Relaxed structures from a DFT study of these cases:
- the reaction O-H* + Ru(EtCp)2 → O-Ru(EtCp)* + EtCpH (Ru(EtCp)2 = bis(ethylcyclopentadienyl)ruthenium) at a full inhibitor layer of (dimethylamino)trimethylsilane (bound by SiMe3(NMe2) + H* → SiC3H9* + C2H7N; 2.0 per nm²), less one molecule per cell, on β-Si3N4(0001) with 6.0 OH and 6.0 NH per nm²
- bis(ethylcyclopentadienyl)ruthenium adsorbed on a full inhibitor layer of (dimethylamino)trimethylsilane (bound by SiMe3(NMe2) + H* → SiC3H9* + C2H7N; 2.0 per nm²), less one molecule per cell, on β-Si3N4(0001) with 6.0 OH and 6.0 NH per nm²
- the reaction O-[C3H9Si]* + Ru(EtCp)2 → O-Ru(EtCp)* + [C3H9Si]EtCp (Ru(EtCp)2 = bis(ethylcyclopentadienyl)ruthenium) at a full inhibitor layer of (dimethylamino)trimethylsilane (bound by SiMe3(NMe2) + H* → SiC3H9* + C2H7N; 2.0 per nm²), less one molecule per cell, on β-Si3N4(0001) with 6.0 OH and 6.0 NH per nm²
- the reaction O-[C3H9Si]* + Ru(EtCp)2 → O-Ru(EtCp)* + [C3H9Si]EtCp (Ru(EtCp)2 = bis(ethylcyclopentadienyl)ruthenium) at a full inhibitor layer of (dimethylamino)trimethylsilane (bound by SiMe3(NMe2) + H* → SiC3H9* + C2H7N; 2.0 per nm²) on β-Si3N4(0001) with 6.0 OH and 6.0 NH per nm²
- the reaction O-H* + Ru(EtCp)2 → O-Ru(EtCp)* + EtCpH (Ru(EtCp)2 = bis(ethylcyclopentadienyl)ruthenium) at a full inhibitor layer of (dimethylamino)trimethylsilane (bound by SiMe3(NMe2) + H* → SiC3H9* + C2H7N; 2.0 per nm²) on β-Si3N4(0001) with 6.0 OH and 6.0 NH per nm²
- bis(ethylcyclopentadienyl)ruthenium adsorbed on a full inhibitor layer of (dimethylamino)trimethylsilane (bound by SiMe3(NMe2) + H* → SiC3H9* + C2H7N; 2.0 per nm²) on β-Si3N4(0001) with 6.0 OH and 6.0 NH per nm²

They can include metastable forms and reference structures, such as a clean host or a free molecule. Learned potentials proposed many of the starting structures, and made any amorphous part.

A slab (C9H60N60O9Si48), relaxed in r2SCAN+rVV10 with the first 60 atoms held:
186
Lattice="13.1581 0 0 -6.5791 11.3953 0 0 0 25" pbc="T T F"
H 10.907 0.976 6
H 6.859 1.361 6
H 1.971 1.461 6
H 4.328 4.775 6
H 0.28 5.159 6
H 8.55 5.26 6
H -2.251 8.573 6
H 6.859 8.958 6
H 1.971 9.058 6
H 4.546 1.866 6.36
H -0.657 2.727 6.36
H 9.269 3.005 6.359
H -2.033 5.664 6.36
H 5.922 6.525 6.36
H 2.689 6.803 6.359
H 4.546 9.463 6.36
H -0.657 10.323 6.36
H -3.89 10.602 6.359
N 8.772 0 7.197
Si 10.487 0.212 7.197
Si 7.731 1.379 7.197
Si 1.52 2.207 7.197
N -0.203 2.392 7.197
N 4.609 2.426 7.197
N 8.752 2.779 7.197
N 2.193 3.798 7.197
Si 3.908 4.011 7.197
Si 1.152 5.177 7.197
Si 8.099 6.006 7.197
N -1.97 6.225 7.197
N 6.376 6.191 7.197
N 2.173 6.577 7.197
N -4.386 7.597 7.197
Si -2.672 7.809 7.197
Si 7.731 8.975 7.197
Si 1.52 9.804 7.197
N -0.203 9.989 7.197
N 4.609 10.023 7.197
N -4.406 10.375 7.197
N 4.386 0 8.649
N 10.985 1.02 8.649
N 1.97 1.372 8.649
N 6.783 1.406 8.649
Si 5.059 1.591 8.649
Si -1.152 2.42 8.649
Si 9.251 3.586 8.649
N -2.193 3.799 8.649
N 4.406 4.818 8.649
N 0.203 5.205 8.649
N 8.549 5.171 8.649
Si -1.52 5.389 8.649
Si 5.427 6.218 8.649
Si 2.672 7.384 8.649
N 4.386 7.597 8.649
N -2.173 8.617 8.649
N 1.97 8.969 8.649
N 6.782 9.003 8.649
Si 5.059 9.188 8.649
Si -1.152 10.017 8.649
Si -3.908 11.183 8.649
N 8.77 0.001 10.119
Si 10.49 0.2 10.101
Si 7.738 1.391 10.098
Si 1.508 2.209 10.095
N -0.219 2.392 10.099
N 4.617 2.411 10.103
N 8.764 2.789 10.096
N 2.191 3.8 10.119
Si 3.911 3.998 10.101
Si 1.159 5.189 10.098
Si 8.087 6.008 10.095
N -1.962 6.209 10.103
N 6.36 6.19 10.099
N 2.185 6.588 10.096
N 8.77 7.598 10.119
Si -2.668 7.797 10.101
Si 7.738 8.988 10.098
Si 1.508 9.806 10.095
N -0.219 9.988 10.099
N 4.617 10.008 10.103
N -4.394 10.386 10.096
N 1.977 1.383 11.536
N 6.797 1.426 11.55
N 0.218 5.225 11.55
N 8.556 5.182 11.536
N 1.977 8.98 11.536
N 6.797 9.023 11.549
N 10.98 1.002 11.556
Si 5.078 1.584 11.568
Si -1.157 2.4 11.566
Si 9.249 3.601 11.555
N 4.401 4.8 11.556
Si -1.501 5.383 11.568
Si 5.422 6.199 11.565
Si 2.67 7.399 11.555
N -2.178 8.599 11.555
Si 5.078 9.181 11.568
Si -1.157 9.997 11.565
Si -3.909 11.197 11.555
N -2.191 3.794 11.668
N 4.388 7.593 11.668
N -2.191 11.391 11.667
N -0.134 2.391 12.923
N 6.445 6.189 12.923
N -0.134 9.988 12.922
Si 10.482 0.231 13.023
Si 7.724 1.339 13.016
Si 1.545 2.211 13.001
N 4.58 2.449 12.986
N 8.751 2.724 12.957
Si 3.903 4.03 13.023
Si 1.145 5.137 13.016
Si 8.124 6.01 13.001
N -1.999 6.248 12.987
N 2.172 6.523 12.957
Si -2.677 7.829 13.022
Si 7.724 8.936 13.016
Si 1.545 9.808 13.001
N 4.58 10.045 12.986
N -4.407 10.321 12.957
N 2.203 3.79 13.156
N -4.376 7.588 13.156
N 2.203 11.387 13.156
H 4.089 1.822 13.625
H 9.527 2.646 13.612
H -2.49 5.621 13.626
H 2.948 6.444 13.611
H 4.089 9.419 13.625
H -3.631 10.242 13.611
H -0.586 2.699 13.773
H 5.992 6.497 13.774
H -0.586 10.297 13.773
H 1.862 0.415 14.188
H 6.006 1.963 14.182
H 8.439 4.214 14.188
H -0.573 5.761 14.182
H 1.861 8.011 14.184
H 6.006 9.561 14.18
O 10.953 1.122 14.295
O 2.065 1.361 14.305
O 6.754 1.356 14.33
O 4.373 4.92 14.296
O 0.175 5.154 14.33
O 8.642 5.16 14.306
O -2.206 8.721 14.294
O 2.063 8.957 14.304
O 6.754 8.954 14.33
Si 10.937 1.121 15.96
Si 4.365 4.917 15.96
Si -2.219 8.728 15.958
H 8.517 1.671 16.135
H 3.476 2.611 16.14
H -0.606 2.999 16.146
H 6.812 5.307 16.142
H 1.932 5.407 16.149
H -3.144 6.438 16.147
H 5.93 6.835 16.139
H 0.234 9.083 16.147
H -4.644 9.267 16.131
H 3.408 10.235 16.145
H -0.625 10.624 16.132
H 0.234 1.447 16.157
H 9.511 3.138 16.183
H 2.891 6.896 16.199
H -3.654 10.736 16.185
H 5.245 2.616 16.29
H -1.376 6.417 16.298
H 5.176 10.194 16.287
C -0.659 1.968 16.511
C 9.45 2.096 16.514
C 5.907 5.803 16.502
C 2.857 5.851 16.525
C -0.664 9.593 16.501
C -3.713 9.693 16.512
C 4.33 3.153 16.557
C -2.283 6.968 16.564
C 4.277 10.755 16.558
H -0.613 2.01 17.602
H 9.391 2.113 17.606
H 4.242 3.119 17.646
H 5.959 5.845 17.594
H 2.803 5.862 17.618
H -0.616 9.641 17.592
H -3.773 9.705 17.604
H 4.194 10.724 17.648
H -2.372 6.937 17.653

A slab (C23H78N60O9RuSi48), relaxed in r2SCAN+rVV10 with the first 60 atoms held:
219
Lattice="13.1581 0 0 -6.5791 11.3953 0 0 0 30" pbc="T T F"
H 10.907 0.976 6
H 6.859 1.361 6
H 1.971 1.461 6
H 4.328 4.775 6
H 0.28 5.159 6
H 8.55 5.26 6
H -2.251 8.573 6
H 6.859 8.958 6
H 1.971 9.058 6
H 4.546 1.866 6.36
H -0.657 2.727 6.36
H 9.269 3.005 6.359
H -2.033 5.664 6.36
H 5.922 6.525 6.36
H 2.689 6.803 6.359
H 4.546 9.463 6.36
H -0.657 10.323 6.36
H -3.89 10.602 6.359
N 8.772 0 7.197
Si 10.487 0.212 7.197
Si 7.731 1.379 7.197
Si 1.52 2.207 7.197
N -0.203 2.392 7.197
N 4.609 2.426 7.197
N 8.752 2.779 7.197
N 2.193 3.798 7.197
Si 3.908 4.011 7.197
Si 1.152 5.177 7.197
Si 8.099 6.006 7.197
N -1.97 6.225 7.197
N 6.376 6.191 7.197
N 2.173 6.577 7.197
N -4.386 7.597 7.197
Si -2.672 7.809 7.197
Si 7.731 8.975 7.197
Si 1.52 9.804 7.197
N -0.203 9.989 7.197
N 4.609 10.023 7.197
N -4.406 10.375 7.197
N 4.386 0 8.649
N 10.985 1.02 8.649
N 1.97 1.372 8.649
N 6.783 1.406 8.649
Si 5.059 1.591 8.649
Si -1.152 2.42 8.649
Si 9.251 3.586 8.649
N -2.193 3.799 8.649
N 4.406 4.818 8.649
N 0.203 5.205 8.649
N 8.549 5.171 8.649
Si -1.52 5.389 8.649
Si 5.427 6.218 8.649
Si 2.672 7.384 8.649
N 4.386 7.597 8.649
N -2.173 8.617 8.649
N 1.97 8.969 8.649
N 6.782 9.003 8.649
Si 5.059 9.188 8.649
Si -1.152 10.017 8.649
Si -3.908 11.183 8.649
N 8.772 0.004 10.099
Si 10.492 0.201 10.095
Si 7.746 1.392 10.08
Si 1.511 2.209 10.086
N -0.216 2.393 10.088
N 4.614 2.412 10.093
N 8.75 2.803 10.092
N 2.198 3.798 10.119
Si 3.917 4.003 10.116
Si 1.162 5.184 10.087
Si 8.081 6.015 10.096
N -1.968 6.211 10.098
N 6.352 6.196 10.109
N 2.189 6.585 10.102
N 8.765 7.603 10.132
Si -2.672 7.799 10.107
Si 7.723 8.989 10.134
Si 1.518 9.809 10.089
N -0.21 9.968 10.098
N 4.627 10.012 10.121
N -4.388 10.374 10.092
N 10.941 1.045 11.527
N 1.981 1.36 11.511
N 6.797 1.422 11.514
Si 5.083 1.561 11.53
Si -1.173 2.415 11.538
Si 9.226 3.62 11.548
N 0.209 5.176 11.516
N 8.539 5.204 11.548
Si -1.502 5.369 11.548
N 2.013 8.999 11.528
Si -3.878 11.184 11.534
N 4.413 4.791 11.596
Si 5.409 6.214 11.58
Si 2.668 7.396 11.569
N -2.158 8.575 11.577
N 6.813 9.043 11.627
Si 5.084 9.206 11.613
Si -1.126 9.966 11.575
N -2.159 11.363 11.642
N 10.945 3.797 11.653
N 4.387 7.61 11.668
N -0.148 2.385 12.887
N 4.562 2.388 12.943
N 2.116 6.504 12.922
N -0.099 9.958 12.948
Si 10.489 0.279 13.007
Si 7.717 1.346 12.969
Si 1.527 2.194 12.957
N 8.701 2.761 12.951
Si 1.149 5.1 12.976
Si 8.105 6.044 13.012
N -2.014 6.202 12.978
N 6.419 6.206 12.952
Si -2.663 7.792 13.04
Si 1.59 9.82 12.985
N 4.629 10.118 13.026
N -4.314 10.328 12.962
N 8.792 0.023 13.099
N 2.209 3.757 13.138
Si 3.916 3.981 13.055
Si 7.736 9.004 13.134
N -4.372 7.611 13.196
H 4.058 1.749 13.553
H 9.488 2.674 13.588
H -2.537 5.564 13.578
H -3.499 10.225 13.562
H -0.57 2.766 13.723
H -0.513 10.436 13.74
H 5.933 6.433 13.81
H 2.381 6.922 13.806
H 5.342 9.946 13.753
H 1.849 0.335 13.99
H 5.939 1.877 14.071
H -0.606 5.642 14.101
O 1.975 1.285 14.236
O 6.705 1.291 14.249
H 8.373 4.229 14.154
O 0.133 5.021 14.249
O 10.877 1.242 14.272
O 8.593 5.168 14.315
O -2.091 8.582 14.35
O 2.18 8.998 14.29
H 3.14 9.16 14.279
O 4.441 4.596 14.481
O 6.856 9.22 14.465
H 0.869 7.619 15.486
H 3.583 1.622 15.561
H 4.519 8.43 15.557
H 6.905 6.91 15.718
H -3.619 10.879 15.682
Si 10.539 1.496 15.875
H 8.046 1.911 15.861
H -1.461 3.624 15.872
H 4.344 6.724 15.854
Si -1.536 8.219 15.872
H 8.96 3.43 15.994
Si 4.252 3.999 16.037
H 3.06 10.674 15.996
H 0.767 0.915 16.14
H 5.296 1.732 16.064
H -0.032 6.204 16.067
C 0.047 7.284 16.118
C 4.294 2.144 16.194
H 1.794 3.989 16.193
H -2.717 6.118 16.151
H -0.102 10.127 16.246
C 8.944 2.373 16.268
C 4.802 7.636 16.257
H -0.285 2.431 16.373
H 2.386 5.62 16.414
H -3.862 7.416 16.439
C 6.301 7.49 16.404
C -1.33 2.714 16.47
Ru 7.234 9.439 16.532
H 4.752 10.605 16.535
H -1.743 10.714 16.467
C -4.271 10.782 16.531
H 6.593 4.663 16.562
C -2.835 7.097 16.627
C -1.088 9.866 16.649
C 3.823 11.182 16.597
C 2.591 4.576 16.657
C 1.15 0.148 16.787
C 5.666 4.537 17.126
H 0.314 7.543 17.15
H 3.999 1.941 17.231
H 2.459 8.823 17.239
H 8.864 2.343 17.362
H -1.508 3.001 17.51
C -4.134 9.81 17.584
H 3.481 11.165 17.632
H 2.516 4.461 17.743
H 5.476 5.449 17.687
H -2.695 6.943 17.701
C 6.631 7.691 17.748
C 4.334 7.941 17.659
H -3.337 9.101 17.7
H -0.962 9.767 17.732
H 5.835 3.735 17.849
H 2.373 7.21 17.864
C 2.902 8.162 17.991
C -6.025 11.06 18.012
H 11.921 0.805 18.178
H 7.525 7.3 18.219
C 5.396 7.982 18.487
C -5.192 10.024 18.505
C 12.631 0.296 18.818
H 0.621 2.089 19.242
C 2.644 8.7 19.39
H -5.369 9.472 19.416
H 5.505 10.92 19.367
H 5.362 8.203 19.546
H 3.148 9.657 19.543
H 1.576 8.853 19.555
C 0.085 1.311 19.789
H 3.004 8.008 20.154
H -0.694 1.789 20.385
H 0.792 0.833 20.469

A slab (C16H68N60O9RuSi48), relaxed in r2SCAN+rVV10 with the first 60 atoms held:
202
Lattice="13.1581 0 0 -6.5791 11.3953 0 0 0 30" pbc="T T F"
H 10.907 0.976 6
H 6.859 1.361 6
H 1.971 1.461 6
H 4.328 4.775 6
H 0.28 5.159 6
H 8.55 5.26 6
H -2.251 8.573 6
H 6.859 8.958 6
H 1.971 9.058 6
H 4.546 1.866 6.36
H -0.657 2.727 6.36
H 9.269 3.005 6.359
H -2.033 5.664 6.36
H 5.922 6.525 6.36
H 2.689 6.803 6.359
H 4.546 9.463 6.36
H -0.657 10.323 6.36
H -3.89 10.602 6.359
N 8.772 0 7.197
Si 10.487 0.212 7.197
Si 7.731 1.379 7.197
Si 1.52 2.207 7.197
N -0.203 2.392 7.197
N 4.609 2.426 7.197
N 8.752 2.779 7.197
N 2.193 3.798 7.197
Si 3.908 4.011 7.197
Si 1.152 5.177 7.197
Si 8.099 6.006 7.197
N -1.97 6.225 7.197
N 6.376 6.191 7.197
N 2.173 6.577 7.197
N -4.386 7.597 7.197
Si -2.672 7.809 7.197
Si 7.731 8.975 7.197
Si 1.52 9.804 7.197
N -0.203 9.989 7.197
N 4.609 10.023 7.197
N -4.406 10.375 7.197
N 4.386 0 8.649
N 10.985 1.02 8.649
N 1.97 1.372 8.649
N 6.783 1.406 8.649
Si 5.059 1.591 8.649
Si -1.152 2.42 8.649
Si 9.251 3.586 8.649
N -2.193 3.799 8.649
N 4.406 4.818 8.649
N 0.203 5.205 8.649
N 8.549 5.171 8.649
Si -1.52 5.389 8.649
Si 5.427 6.218 8.649
Si 2.672 7.384 8.649
N 4.386 7.597 8.649
N -2.173 8.617 8.649
N 1.97 8.969 8.649
N 6.782 9.003 8.649
Si 5.059 9.188 8.649
Si -1.152 10.017 8.649
Si -3.908 11.183 8.649
N 8.769 0.007 10.104
Si 10.487 0.207 10.095
Si 7.737 1.393 10.091
Si 1.512 2.205 10.096
N -0.215 2.388 10.094
N 4.613 2.408 10.102
N 8.754 2.796 10.092
N 2.195 3.795 10.119
Si 3.913 3.999 10.104
Si 1.159 5.182 10.094
Si 8.085 6.012 10.091
N -1.963 6.211 10.1
N 6.359 6.195 10.102
N 2.183 6.584 10.098
N -4.388 7.602 10.12
Si -2.667 7.798 10.1
Si 7.732 8.987 10.114
Si 1.516 9.812 10.089
N -0.213 9.982 10.1
N 4.624 10.017 10.113
N -4.392 10.383 10.101
N 10.943 1.045 11.531
N 1.98 1.371 11.537
N 6.792 1.427 11.539
Si -1.164 2.412 11.549
Si 9.24 3.61 11.545
N 0.21 5.173 11.533
N 8.553 5.192 11.533
N 2.016 9.001 11.523
Si 5.073 1.578 11.561
N 4.401 4.802 11.561
Si -1.498 5.374 11.555
Si 5.411 6.212 11.567
Si 2.668 7.397 11.561
N 4.387 7.605 11.648
N -2.16 8.589 11.557
N 6.804 9.017 11.589
Si 5.077 9.194 11.587
Si -1.132 9.982 11.577
Si -3.897 11.189 11.559
N 10.956 3.798 11.66
N -2.174 11.375 11.677
N -0.147 2.377 12.911
N 6.434 6.208 12.928
N 2.121 6.518 12.915
N -0.095 9.958 12.942
Si 10.488 0.264 13.001
Si 7.724 1.351 12.993
Si 1.533 2.199 12.998
N 4.568 2.436 12.975
N 8.727 2.752 12.953
Si 3.891 4.027 13.022
Si 1.142 5.131 13.004
Si 8.112 6.02 12.993
N -1.995 6.224 12.983
Si -2.662 7.807 13.013
Si 1.594 9.812 12.984
N 4.628 10.107 12.992
N -4.382 10.321 12.974
N 8.792 0.018 13.107
N -4.362 7.586 13.142
Si 7.741 8.944 13.054
N 2.194 3.776 13.155
H 4.071 1.809 13.608
H 9.512 2.672 13.594
H -2.517 5.595 13.593
H -3.595 10.24 13.616
H -0.591 2.718 13.753
H 5.94 6.331 13.803
H 2.341 6.973 13.794
H 5.257 9.889 13.765
H -0.522 10.387 13.754
H 1.841 0.391 14.162
H 5.995 1.934 14.157
H 8.417 4.223 14.16
H -0.585 5.735 14.152
O 10.914 1.167 14.29
O 2.019 1.34 14.31
O 6.758 1.344 14.317
O 4.417 4.824 14.335
O 0.171 5.14 14.323
O 8.613 5.169 14.3
O -2.168 8.675 14.293
O 2.156 8.973 14.287
O 6.853 9.022 14.434
H 3.102 9.159 14.375
H 0.234 7.245 15.821
Si 10.674 1.367 15.914
H 8.486 2.556 15.892
H 9.826 3.724 15.876
Si -1.877 8.554 15.915
H 3.279 2.387 16.005
Si 4.323 4.651 15.976
H 0.582 8.954 16.036
H -1.554 10.967 16.048
H 1.933 5.224 16.141
H -2.539 6.216 16.136
H 2.347 11.071 16.074
H 5.037 2.281 16.216
H -0.522 2.805 16.19
H 6.779 4.755 16.209
H -0.045 1.113 16.265
C 9.492 2.761 16.268
H 2.916 6.681 16.271
H -3.973 7.222 16.283
C -0.109 8.158 16.313
H 3.923 10.314 16.343
H -3.265 10.605 16.27
H 6.085 6.363 16.379
Ru 6.827 9.208 16.352
C 4.146 2.863 16.47
C -2.255 10.278 16.533
C -0.809 1.824 16.586
C 5.937 5.307 16.634
C 2.854 5.63 16.569
C -2.92 7.148 16.567
C 3.316 11.197 16.564
H 9.414 2.872 17.355
H -0.026 7.997 17.393
H 4.021 2.797 17.555
H -2.122 10.403 17.611
H 3.139 11.227 17.643
H 1.408 0.025 17.734
H -0.789 1.901 17.676
H 5.99 5.212 17.722
H 2.756 5.601 17.658
H -2.85 7.041 17.653
H 3.797 8.643 17.841
H -3.948 9.023 17.895
C -5.651 10.47 17.911
C -5.003 9.2 17.993
H 5.344 11.002 18.028
C 6.109 10.247 18.072
H 4.624 7.141 18.201
H 7.327 7.139 18.245
C 7.155 8.203 18.192
C 5.878 8.846 18.24
C 4.56 8.192 18.481
C 4.136 8.319 19.947
H 3.175 7.828 20.111
H 4.035 9.367 20.234
H 4.872 7.861 20.609

A slab (C20H70N60O9RuSi47), relaxed in r2SCAN+rVV10 with the first 60 atoms held:
207
Lattice="13.1581 0 0 -6.5791 11.3953 0 0 0 27.5" pbc="T T F"
H 10.907 0.976 6
H 6.859 1.361 6
H 1.971 1.461 6
H 4.328 4.775 6
H 0.28 5.159 6
H 8.55 5.26 6
H -2.251 8.573 6
H 6.859 8.958 6
H 1.971 9.058 6
H 4.546 1.866 6.36
H -0.657 2.727 6.36
H 9.269 3.005 6.359
H -2.033 5.664 6.36
H 5.922 6.525 6.36
H 2.689 6.803 6.359
H 4.546 9.463 6.36
H -0.657 10.323 6.36
H -3.89 10.602 6.359
N 8.772 0 7.197
Si 10.487 0.212 7.197
Si 7.731 1.379 7.197
Si 1.52 2.207 7.197
N -0.203 2.392 7.197
N 4.609 2.426 7.197
N 8.752 2.779 7.197
N 2.193 3.798 7.197
Si 3.908 4.011 7.197
Si 1.152 5.177 7.197
Si 8.099 6.006 7.197
N -1.97 6.225 7.197
N 6.376 6.191 7.197
N 2.173 6.577 7.197
N -4.386 7.597 7.197
Si -2.672 7.809 7.197
Si 7.731 8.975 7.197
Si 1.52 9.804 7.197
N -0.203 9.989 7.197
N 4.609 10.023 7.197
N -4.406 10.375 7.197
N 4.386 0 8.649
N 10.985 1.02 8.649
N 1.97 1.372 8.649
N 6.783 1.406 8.649
Si 5.059 1.591 8.649
Si -1.152 2.42 8.649
Si 9.251 3.586 8.649
N -2.193 3.799 8.649
N 4.406 4.818 8.649
N 0.203 5.205 8.649
N 8.549 5.171 8.649
Si -1.52 5.389 8.649
Si 5.427 6.218 8.649
Si 2.672 7.384 8.649
N 4.386 7.597 8.649
N -2.173 8.617 8.649
N 1.97 8.969 8.649
N 6.782 9.003 8.649
Si 5.059 9.188 8.649
Si -1.152 10.017 8.649
Si -3.908 11.183 8.649
N 8.769 0.002 10.113
Si 10.49 0.199 10.102
Si 7.738 1.392 10.099
Si 1.507 2.209 10.096
N -0.22 2.39 10.1
N 4.615 2.411 10.101
N 8.765 2.791 10.097
N 2.189 3.799 10.117
Si 3.909 3.998 10.098
Si 1.158 5.189 10.1
Si 8.09 6.009 10.095
N -1.96 6.211 10.104
N 6.362 6.189 10.101
N 2.184 6.588 10.095
N -4.388 7.6 10.114
Si -2.668 7.797 10.101
Si 7.736 8.988 10.099
Si 1.508 9.807 10.094
N -0.219 9.99 10.097
N 4.616 10.007 10.105
N -4.396 10.387 10.095
N 1.97 1.382 11.539
N 8.574 5.189 11.533
N 1.972 8.979 11.535
N 10.98 0.999 11.558
N 6.797 1.436 11.55
Si 5.078 1.584 11.564
Si -1.158 2.397 11.567
Si 9.253 3.604 11.554
N 4.397 4.796 11.552
N 0.219 5.224 11.553
Si -1.501 5.385 11.57
Si 5.424 6.195 11.569
Si 2.668 7.399 11.555
N -2.177 8.599 11.553
N 6.796 9.023 11.551
Si 5.075 9.177 11.57
Si -1.16 9.999 11.561
Si -3.911 11.198 11.553
N -2.187 3.794 11.668
N 4.387 7.589 11.666
N -2.193 11.393 11.659
N -0.142 2.385 12.931
N 6.453 6.173 12.921
N -0.141 9.995 12.918
Si 10.474 0.227 13.023
Si 7.725 1.347 13.016
Si 1.537 2.205 13.006
N 4.572 2.44 12.985
N 8.756 2.733 12.961
Si 3.887 4.017 13.007
Si 1.146 5.142 13.02
Si 8.131 6.014 12.999
N -1.994 6.251 12.99
N 2.173 6.525 12.958
Si -2.676 7.831 13.021
Si 7.723 8.941 13.018
Si 1.537 9.811 12.997
N 4.575 10.041 12.99
N -4.403 10.324 12.955
N 2.196 11.39 13.137
N 2.194 3.785 13.162
N -4.376 7.594 13.15
H 4.068 1.806 13.607
H 9.541 2.638 13.602
H -2.487 5.626 13.63
H 2.96 6.434 13.599
H 4.077 9.418 13.628
H -3.624 10.239 13.604
H -0.594 2.72 13.772
H 5.967 6.236 13.808
H -0.59 10.309 13.769
H 1.862 0.413 14.191
H 6.01 1.965 14.196
H 8.493 4.219 14.171
O 4.392 4.982 14.218
H -0.564 5.766 14.198
H 1.877 8.025 14.207
H 6 9.574 14.167
O 10.923 1.113 14.305
O 2.067 1.359 14.308
O 6.767 1.369 14.339
O 0.189 5.164 14.345
O 8.651 5.172 14.307
O -2.212 8.727 14.293
O 2.05 8.978 14.308
O 6.76 8.985 14.333
H 4.643 7.462 14.914
H 4.248 4.859 15.169
H 6.555 4.195 15.6
H 4.405 2.658 15.839
Si 10.913 1.133 15.971
H -1.841 3.585 15.969
H 2.473 6.225 16.018
C 4.367 7.449 15.957
Si -2.198 8.746 15.955
H -0.858 10.829 16.041
H 0.216 1.27 16.143
H 0.197 9.417 16.105
H 9.591 3.236 16.166
H -2.838 6.365 16.16
H -4.666 8.951 16.179
H -3.896 10.542 16.221
H 6.265 10.985 16.19
H 8.594 0.328 16.257
H -1.08 6.544 16.284
H 3.144 10.369 16.299
C 10.597 2.909 16.442
C 12.605 0.6 16.535
C 3.238 6.788 16.539
C -3.795 9.501 16.546
C -0.76 9.818 16.451
C 9.578 0.012 16.612
C 6.357 4.379 16.646
C -2.037 6.993 16.565
C 4.342 2.734 16.93
H 2.473 3.828 16.858
H 5.964 8.713 16.869
C 5.066 8.129 16.998
H 2.282 2.083 17.055
H 7.99 5.795 17.209
H 4.694 1.767 17.31
C 2.889 2.941 17.343
C 5.292 3.792 17.404
Ru 5.078 5.99 17.424
H 10.69 3.045 17.523
C 7.123 5.222 17.502
H -0.704 9.917 17.538
H 12.676 0.604 17.626
H -3.834 9.503 17.639
H 9.565 0.028 17.706
H -2.105 6.951 17.655
C 3.238 7.05 17.946
H 0.55 7.697 17.957
C 4.369 7.885 18.22
H 2.801 3.081 18.422
C 5.408 4.29 18.742
H 1.807 5.648 18.653
C 6.536 5.165 18.803
C 2.18 6.641 18.919
C 1.019 7.638 18.94
H 4.643 8.262 19.194
H 1.369 8.639 19.199
H 4.764 4.033 19.57
H 6.879 5.694 19.679
H 0.258 7.341 19.664
H 2.62 6.558 19.917
